Relaxed crystal structures

LuPtAs (P63/mmc), relaxed in PBE:
{"group": "P6_3/mmc", "cell": {"a": 4.274, "c": 14.911}, "sites": [["Lu", "2a", 0, 0, 0], ["Lu", "2b", 0, 0, 0.25], ["Pt", "4f", "1/3", "2/3", 0.1388], ["As", "4f", "1/3", "2/3", 0.6131]]}

CaMgPt2As2 (P63/mmc), relaxed in PBE:
{"group": "P6_3/mmc", "cell": {"a": 4.229, "c": 15.136}, "sites": [["Ca", "2a", 0, 0, 0], ["Mg", "2b", 0, 0, 0.25], ["Pt", "4f", "1/3", "2/3", 0.153], ["As", "4f", "1/3", "2/3", 0.6216]]}

LiPdAs (P63/mmc), relaxed in PBE:
{"group": "P6_3/mmc", "cell": {"a": 4.366, "c": 11.285}, "sites": [["Li", "2a", 0, 0, 0], ["Li", "2b", 0, 0, 0.25], ["Pd", "4f", "1/3", "2/3", 0.1198], ["As", "4f", "1/3", "2/3", 0.6223]]}

LiNiAs (P63/mmc), relaxed in PBE:
{"group": "P6_3/mmc", "cell": {"a": 4.005, "c": 12.532}, "sites": [["Li", "2a", 0, 0, 0], ["Li", "2b", 0, 0, 0.25], ["Ni", "4f", "1/3", "2/3", 0.0746], ["As", "4f", "1/3", "2/3", 0.6177]]}

LiCaCu2As2 (P63/mmc), relaxed in PBE:
{"group": "P6_3/mmc", "cell": {"a": 4.171, "c": 13.689}, "sites": [["Li", "2a", 0, 0, 0], ["Ca", "2b", 0, 0, 0.25], ["Cu", "4f", "1/3", "2/3", 0.0819], ["As", "4f", "1/3", "2/3", 0.6139]]}
